Relaxed structures from a DFT study of Be on Ga's site at the As core of the 90° Shockley partial in GaAs (F-43m)

They can include metastable forms and reference structures, such as a clean host or a free molecule. Learned potentials proposed many of the starting structures, and made any amorphous part.

The defect in the dipole's cell (As288BeGa287, charge -1), relaxed in r2SCAN:
576
Lattice="19.6274 -19.6999 0.0151 21.968 19.6999 -0.0305 0 0 16.0337" pbc="T T T"
As 20.427 -16.826 0.011
Ga 22.719 -15.997 0.011
As 15.674 -13.535 0.013
As 22.622 -13.539 0.008
Ga 17.995 -12.712 0.013
As 10.98 -10.255 0.023
As 17.968 -10.251 0.009
Ga 20.289 -9.434 0.006
As 20.327 -6.975 0.006
As 27.205 -6.985 -0.001
Ga 29.507 -6.186 0.02
Ga 8.596 -6.116 0.017
Ga 15.705 -6.14 0.001
Ga 22.646 -6.149 0.003
As 36.22 -3.791 -0.007
As 8.503 -3.659 0.017
As 22.772 -3.69 0.001
As 29.568 -3.734 0.017
Ga 3.807 -2.866 0.015
Ga 18.195 -2.868 0
Ga 25.094 -2.858 -0.002
As 18.539 -0.423 -0.001
Ga 1.099 0.415 0.022
As 35.427 2.825 0.02
As 21.146 2.871 -0.005
Ga 23.479 3.705 -0.006
Ga 37.737 3.705 -0.006
Ga 16.643 3.75 -0.001
As 30.605 6.087 0.037
As 16.711 6.186 0.005
As 23.586 6.162 -0.003
Ga 19.005 6.991 -0.003
Ga 25.918 6.974 0.003
Ga 32.934 6.951 0.008
As 12.132 9.411 -0.014
As 19.023 9.437 0.002
As 25.949 9.436 -0.002
Ga 14.428 10.209 0.025
Ga 21.32 10.264 -0.007
Ga 28.276 10.259 0.011
As 21.279 12.719 -0.01
As 28.247 12.724 -0.006
Ga 16.682 13.469 -0.008
Ga 23.582 13.543 -0.012
As 23.47 15.999 -0.022
Ga 18.84 16.8 -0.018
As 3.442 -0.415 0.078
Ga 7.907 0.398 0.058
Ga 30.612 3.591 0.133
As 14.4 12.647 0.07
Ga 31.868 -2.953 0.228
Ga 13.891 0.618 0.268
As 32.332 -0.57 0.823
Ga 11.646 0.608 1.302
As 34.678 -0.61 1.746
Ga 12.179 -6.049 1.943
As 12.243 -3.567 1.851
Ga 24.339 0.423 1.93
As 10.971 2.931 1.894
Ga 8.703 7.013 1.944
As 16.975 -16.817 2.013
Ga 19.279 -15.986 2.017
As 19.168 -13.533 2.013
As 26.045 -13.506 1.988
Ga 14.456 -12.757 2.017
Ga 21.474 -12.713 2.01
As 14.463 -10.269 2.01
As 21.442 -10.257 2.007
As 28.306 -10.256 1.988
Ga 30.615 -9.503 2
Ga 9.818 -9.39 2.03
Ga 16.797 -9.436 2.015
Ga 23.745 -9.426 2.006
As 30.605 -7.078 2.006
As 16.841 -6.967 2.019
As 23.779 -6.973 2.004
As 9.83 -6.896 2.017
Ga 19.179 -6.152 2.012
Ga 26.085 -6.156 2
As 5.023 -3.67 2.027
As 19.31 -3.692 2.016
As 26.194 -3.7 1.996
Ga 35.085 -3.024 2.007
Ga 21.649 -2.857 2.001
Ga 28.495 -2.866 2.011
Ga 14.688 -2.808 1.978
As 21.98 -0.409 1.983
As 28.955 -0.439 1.955
Ga 17.506 0.411 2.031
Ga 39.262 0.428 1.975
As 4.236 2.872 1.999
As 17.719 2.869 2.003
As 24.643 2.872 1.985
Ga 34.069 3.533 2.015
Ga 20.023 3.697 2.002
Ga 27.022 3.664 1.995
Ga 6.49 3.753 1.96
Ga 13.213 3.82 1.968
As 27.093 6.137 1.999
As 34.092 6.051 1.996
As 13.27 6.239 2
As 20.13 6.153 2.002
Ga 29.444 6.938 2.042
Ga 15.575 6.986 2.009
Ga 22.439 6.986 2.002
As 15.58 9.421 2.025
As 22.473 9.445 2.001
As 29.465 9.429 2.015
Ga 17.869 10.242 2.007
Ga 24.788 10.27 2.001
As 17.829 12.688 2.007
As 24.76 12.732 1.996
Ga 20.113 13.525 1.996
Ga 27.079 13.569 2.001
As 20 15.977 1.985
Ga 22.279 16.816 1.981
As 21.951 19.273 1.986
Ga 32.886 -6.287 2.114
Ga 7.344 -2.791 2.064
As 15.214 -0.398 2.059
Ga 4.644 0.423 2.065
As 31.688 2.612 2.136
As 32.84 -3.863 2.239
As 7.029 -0.338 2.202
Be 31.042 0.374 2.421
As 11.757 -0.36 3.633
Ga 11.193 -2.749 3.912
As 38.065 -0.428 3.917
Ga 27.695 0.393 3.858
Ga 35.672 0.407 3.866
Ga 9.858 3.802 3.923
As 9.846 6.233 3.94
As 20.436 -16.824 4.019
Ga 22.728 -15.995 4.021
As 15.671 -13.546 4.015
As 22.618 -13.543 4.014
Ga 17.993 -12.721 4.014
Ga 24.909 -12.719 4.007
As 10.982 -10.266 4.026
As 17.971 -10.26 4.013
As 24.867 -10.272 4.007
Ga 27.162 -9.471 3.996
Ga 13.303 -9.389 4.005
Ga 20.29 -9.44 4.01
As 20.332 -6.982 4.009
As 27.165 -7.037 4.003
As 13.325 -6.899 3.983
Ga 29.472 -6.315 4.008
Ga 15.682 -6.109 4.02
Ga 22.646 -6.15 4.005
Ga 8.674 -6 4.027
As 29.473 -3.904 3.989
As 36.228 -3.764 4.027
As 22.771 -3.695 4
As 15.782 -3.642 4.029
As 8.7 -3.492 4.031
Ga 3.782 -2.878 4.019
Ga 25.088 -2.868 3.99
Ga 18.166 -2.848 4.017
As 3.439 -0.422 4.018
As 25.379 -0.419 3.961
Ga 1.121 0.42 3.996
Ga 14.056 0.396 4.046
Ga 20.881 0.42 4.021
As 28.159 2.824 4.019
As 14.286 2.87 3.956
As 21.159 2.872 4.002
As 35.398 2.853 3.986
As 7.573 2.998 3.989
Ga 16.582 3.683 4.001
Ga 23.494 3.7 3.993
Ga 37.734 3.693 3.976
As 16.682 6.139 4.011
As 23.6 6.163 4
Ga 32.936 6.937 4.002
Ga 12.136 7.019 4.002
Ga 18.982 6.961 4.005
Ga 25.932 6.985 3.999
As 12.128 9.445 4.008
As 19.011 9.413 4.006
As 25.972 9.457 4.001
Ga 14.437 10.2 4.037
Ga 21.308 10.25 4.005
Ga 28.304 10.299 4.009
As 21.27 12.706 4
As 28.307 12.785 4
Ga 16.682 13.487 4.017
Ga 23.571 13.532 3.997
As 23.453 15.986 3.988
Ga 18.842 16.821 3.98
As 18.53 -0.405 4.075
Ga 30.595 3.572 4.089
As 30.602 6.074 4.064
As 14.417 12.628 4.077
Ga 31.668 -2.977 4.237
Ga 8.069 0.608 4.289
As 31.161 -0.565 4.627
Ga 10.308 0.599 5.326
As 28.892 -0.611 5.734
As 34.777 -0.48 5.927
Ga 39.241 0.418 5.928
As 10.94 2.923 5.905
As 16.951 -16.825 6.015
Ga 19.264 -15.998 6.02
As 19.158 -13.541 6.022
As 26.043 -13.503 6.025
Ga 14.502 -12.706 6.018
Ga 21.467 -12.723 6.02
As 21.432 -10.266 6.018
As 28.309 -10.258 6
As 14.484 -10.236 6.006
Ga 30.61 -9.477 6.028
Ga 9.819 -9.395 6.029
Ga 16.815 -9.424 6.015
Ga 23.735 -9.44 6.009
As 16.857 -6.964 6.009
As 23.761 -6.99 6.011
As 30.603 -7.048 6.035
As 9.829 -6.902 6.029
Ga 19.191 -6.151 6.012
Ga 26.067 -6.193 6.008
Ga 12.176 -6.052 6.007
As 4.998 -3.7 6.015
As 19.324 -3.696 6.007
As 26.143 -3.747 6.005
As 12.23 -3.564 6.005
Ga 28.446 -3.009 5.973
Ga 21.662 -2.862 6.006
Ga 35.072 -2.941 6.017
Ga 7.305 -2.811 6.014
As 22.004 -0.416 6.013
Ga 24.33 0.435 5.985
As 4.232 2.877 6.014
As 17.698 2.865 6.011
As 24.629 2.882 6.005
Ga 13.232 3.713 5.969
Ga 20.017 3.686 6.003
Ga 26.989 3.692 5.991
Ga 34.225 3.676 6.034
Ga 6.497 3.756 6.018
As 20.125 6.146 6.008
As 34.151 6.145 6.009
As 13.257 6.163 5.99
As 27.083 6.156 6.011
Ga 8.708 7.004 5.962
Ga 15.554 6.96 6.017
Ga 22.438 6.974 6.003
Ga 29.43 6.959 6.039
As 15.573 9.402 6.038
As 22.47 9.433 6.006
As 29.46 9.442 6.02
Ga 17.867 10.222 6.011
Ga 24.785 10.256 6.004
As 17.835 12.668 6.009
As 24.75 12.715 5.999
Ga 20.113 13.53 6.002
Ga 27.067 13.546 5.997
As 20 15.987 5.989
Ga 22.282 16.826 5.99
As 21.969 19.286 5.967
Ga 32.895 -6.273 6.088
Ga 14.643 -2.78 6.056
As 6.748 -0.401 6.095
Ga 4.466 0.413 6.056
Ga 17.33 0.419 6.07
As 31.904 2.809 6.143
As 32.856 -3.842 6.161
As 14.935 -0.33 6.197
Ga 32.52 0.405 6.401
As 10.198 -0.387 7.637
Ga 10.815 -2.774 7.912
As 25.525 -0.419 7.933
Ga 27.93 0.41 7.872
Ga 35.922 0.391 7.882
Ga 9.872 3.771 7.925
As 20.426 -16.826 8.027
Ga 22.718 -15.997 8.027
As 15.677 -13.532 8.027
As 22.622 -13.539 8.024
Ga 17.998 -12.71 8.028
Ga 24.904 -12.679 8.016
As 10.982 -10.253 8.038
As 17.97 -10.249 8.025
As 24.879 -10.235 8.015
Ga 13.314 -9.416 8.014
Ga 20.29 -9.433 8.022
Ga 27.183 -9.434 8.004
As 20.328 -6.974 8.022
As 27.203 -6.987 8.014
As 13.356 -6.942 7.99
Ga 29.506 -6.195 8.033
Ga 8.596 -6.116 8.034
Ga 15.706 -6.139 8.017
Ga 22.646 -6.15 8.017
As 36.222 -3.794 8.004
As 8.503 -3.659 8.034
As 15.836 -3.683 8.011
As 22.773 -3.69 8.015
As 29.562 -3.74 8.025
Ga 3.807 -2.866 8.032
Ga 18.197 -2.867 8.015
Ga 25.095 -2.859 8.004
As 18.543 -0.423 8.015
As 38.22 -0.436 7.969
Ga 1.099 0.415 8.04
Ga 20.866 0.42 7.996
As 35.441 2.826 8.021
As 7.628 2.879 7.999
As 21.147 2.87 8.011
As 28.193 2.854 7.978
As 14.361 3.001 8.007
Ga 23.48 3.705 8.007
Ga 37.75 3.709 8.006
Ga 16.643 3.751 8.016
As 30.605 6.1 8.046
As 9.84 6.205 7.961
As 16.711 6.187 8.022
As 23.587 6.161 8.013
Ga 12.138 6.982 7.991
Ga 19.005 6.991 8.014
Ga 25.918 6.973 8.016
Ga 32.94 6.955 8.014
As 12.132 9.412 8.002
As 19.023 9.438 8.019
As 25.949 9.435 8.015
Ga 14.427 10.211 8.041
Ga 21.32 10.264 8.011
Ga 28.277 10.256 8.025
As 21.278 12.719 8.007
As 28.248 12.722 8.01
Ga 16.683 13.466 8.007
Ga 23.581 13.543 8.005
As 23.47 15.999 7.996
Ga 18.843 16.799 7.997
As 3.442 -0.415 8.096
Ga 7.907 0.398 8.075
Ga 30.597 3.612 8.093
As 14.399 12.65 8.082
Ga 31.873 -3.013 8.23
Ga 13.892 0.618 8.286
As 32.419 -0.623 8.721
Ga 11.646 0.608 9.319
As 34.71 -0.614 9.756
As 12.243 -3.567 9.868
Ga 24.341 0.425 9.943
As 10.97 2.931 9.911
As 16.977 -16.816 10.031
Ga 19.282 -15.986 10.034
As 19.168 -13.533 10.03
As 26.044 -13.506 10.005
Ga 14.469 -12.746 10.034
Ga 21.474 -12.715 10.027
As 14.466 -10.262 10.027
As 21.44 -10.26 10.024
As 28.305 -10.257 10.004
Ga 30.615 -9.505 10.017
Ga 9.819 -9.39 10.047
Ga 16.801 -9.433 10.031
Ga 23.742 -9.432 10.023
As 30.605 -7.079 10.024
As 16.843 -6.964 10.035
As 23.771 -6.98 10.021
As 9.83 -6.897 10.033
Ga 19.18 -6.151 10.028
Ga 26.077 -6.171 10.017
Ga 12.18 -6.049 9.96
As 5.023 -3.671 10.044
As 19.312 -3.691 10.032
As 26.171 -3.715 10.013
Ga 35.099 -3.032 10.024
Ga 21.651 -2.857 10.016
Ga 28.476 -2.929 10.029
Ga 14.688 -2.808 9.995
As 28.794 -0.473 9.962
As 21.982 -0.409 9.998
Ga 17.508 0.41 10.047
Ga 39.261 0.429 9.993
As 4.235 2.872 10.016
As 17.72 2.869 10.02
As 24.644 2.872 10.002
Ga 34.151 3.569 10.027
Ga 20.024 3.697 10.019
Ga 27.02 3.664 10.011
Ga 6.49 3.753 9.977
Ga 13.213 3.821 9.985
As 27.093 6.136 10.016
As 34.1 6.073 10.013
As 13.27 6.239 10.017
As 20.131 6.153 10.019
Ga 8.703 7.012 9.961
Ga 15.574 6.987 10.026
Ga 22.44 6.985 10.018
As 15.578 9.423 10.042
As 22.473 9.444 10.017
As 29.465 9.429 10.031
Ga 17.869 10.242 10.024
Ga 24.789 10.269 10.018
As 17.828 12.688 10.024
As 24.76 12.731 10.012
Ga 20.112 13.524 10.013
Ga 27.08 13.567 10.018
As 20 15.977 10.002
Ga 22.279 16.816 9.998
As 21.95 19.273 10.005
Ga 32.889 -6.297 10.133
Ga 7.344 -2.792 10.081
As 15.216 -0.398 10.076
Ga 4.644 0.423 10.083
Ga 29.442 6.939 10.057
As 7.028 -0.338 10.219
As 31.708 2.769 10.156
As 32.849 -3.869 10.258
Ga 31.041 0.389 10.473
As 11.757 -0.36 11.649
Ga 11.194 -2.749 11.929
As 38.06 -0.43 11.936
Ga 27.654 0.403 11.922
Ga 35.668 0.41 11.907
Ga 9.858 3.802 11.94
As 20.435 -16.824 12.037
Ga 22.727 -15.996 12.039
As 15.672 -13.545 12.034
As 22.617 -13.544 12.031
Ga 17.995 -12.72 12.032
Ga 24.908 -12.721 12.024
As 10.982 -10.263 12.045
As 17.971 -10.26 12.03
As 24.865 -10.275 12.024
Ga 27.161 -9.475 12.014
Ga 13.304 -9.388 12.023
Ga 20.29 -9.441 12.028
As 20.33 -6.983 12.027
As 27.16 -7.042 12.022
As 13.325 -6.898 12
Ga 29.469 -6.329 12.028
Ga 22.643 -6.152 12.023
Ga 15.683 -6.108 12.037
Ga 8.674 -6.001 12.044
As 29.461 -3.915 12.019
As 36.229 -3.765 12.05
As 22.765 -3.697 12.019
As 15.782 -3.642 12.046
As 8.7 -3.493 12.048
Ga 3.781 -2.878 12.036
Ga 25.081 -2.874 12.015
Ga 18.167 -2.848 12.034
As 3.438 -0.423 12.036
As 25.353 -0.421 11.989
Ga 1.119 0.42 12.015
Ga 20.884 0.419 12.039
As 28.154 2.828 12.042
As 14.286 2.87 11.972
As 21.16 2.871 12.019
As 35.409 2.855 12.018
As 7.573 2.998 12.006
Ga 16.582 3.684 12.017
Ga 23.495 3.7 12.012
Ga 37.746 3.695 11.998
As 16.682 6.139 12.027
As 9.846 6.233 11.957
As 23.6 6.163 12.017
Ga 32.941 6.94 12.029
Ga 12.136 7.019 12.019
Ga 18.982 6.961 12.022
Ga 25.933 6.983 12.02
As 12.128 9.446 12.026
As 19.01 9.413 12.023
As 25.972 9.455 12.018
Ga 21.308 10.25 12.021
Ga 28.304 10.297 12.028
As 21.269 12.706 12.017
As 28.308 12.783 12.017
Ga 16.683 13.485 12.036
Ga 23.571 13.532 12.013
As 23.452 15.986 12.005
Ga 18.843 16.819 11.999
As 18.532 -0.406 12.091
Ga 14.057 0.396 12.062
As 30.598 6.092 12.092
Ga 14.436 10.2 12.056
As 14.417 12.628 12.1
Ga 30.579 3.601 12.162
Ga 31.67 -3.036 12.267
Ga 8.069 0.608 12.305
As 31.157 -0.633 12.801
Ga 10.309 0.599 13.343
As 28.854 -0.617 13.786
As 10.94 2.923 13.921
As 16.95 -16.826 14.039
Ga 19.263 -15.999 14.04
As 19.157 -13.542 14.04
As 26.043 -13.503 14.042
Ga 14.501 -12.707 14.038
Ga 21.466 -12.724 14.038
As 21.431 -10.268 14.035
As 28.309 -10.258 14.018
As 14.483 -10.237 14.024
Ga 30.61 -9.478 14.047
Ga 9.818 -9.395 14.049
Ga 16.815 -9.425 14.033
Ga 23.733 -9.442 14.027
As 16.856 -6.965 14.027
As 23.757 -6.993 14.03
As 9.829 -6.902 14.046
Ga 19.19 -6.152 14.03
Ga 26.063 -6.198 14.028
Ga 12.176 -6.052 14.025
As 26.131 -3.753 14.029
As 4.998 -3.7 14.032
As 19.322 -3.696 14.025
As 12.23 -3.564 14.022
Ga 28.432 -3.022 14.009
Ga 21.66 -2.863 14.027
Ga 35.071 -2.941 14.039
Ga 7.305 -2.811 14.031
As 34.754 -0.483 13.958
As 22 -0.417 14.035
Ga 24.324 0.435 14.022
Ga 39.234 0.417 13.951
As 4.232 2.877 14.031
As 17.698 2.865 14.027
As 24.628 2.882 14.026
Ga 13.232 3.713 13.986
Ga 20.017 3.686 14.02
Ga 26.988 3.69 14.028
Ga 6.497 3.756 14.035
As 20.125 6.146 14.025
As 34.149 6.145 14.033
As 13.257 6.163 14.007
As 27.082 6.155 14.032
Ga 8.708 7.004 13.979
Ga 15.555 6.959 14.033
Ga 22.438 6.974 14.021
As 22.47 9.433 14.023
As 29.459 9.443 14.041
Ga 17.867 10.222 14.028
Ga 24.786 10.255 14.021
As 17.835 12.669 14.028
As 24.751 12.715 14.016
Ga 20.113 13.53 14.019
Ga 27.067 13.546 14.014
As 20 15.988 14.008
Ga 22.282 16.826 14.008
As 21.965 19.285 13.984
As 30.602 -7.05 14.057
Ga 32.894 -6.275 14.115
Ga 14.644 -2.78 14.073
As 6.748 -0.401 14.111
Ga 4.467 0.413 14.073
Ga 17.33 0.419 14.087
Ga 34.222 3.676 14.064
Ga 29.428 6.961 14.074
As 15.573 9.401 14.055
As 32.857 -3.843 14.206
As 14.935 -0.33 14.213
As 31.901 2.808 14.183
Ga 32.525 0.415 14.547
As 10.199 -0.387 15.653
Ga 10.815 -2.774 15.929
Ga 35.904 0.389 15.913
Ga 9.873 3.771 15.942
Ga 24.905 -12.678 16.033
As 24.879 -10.234 16.033
Ga 13.312 -9.418 16.033
Ga 27.183 -9.432 16.022
As 13.356 -6.943 16.008
As 15.835 -3.683 16.028
As 25.529 -0.42 15.961
As 38.208 -0.437 15.989
Ga 20.862 0.421 16.017
Ga 27.938 0.4 15.966
As 28.197 2.848 16.003
As 7.629 2.879 16.016
As 14.361 3 16.023
As 9.841 6.205 15.978
Ga 12.138 6.981 16.008
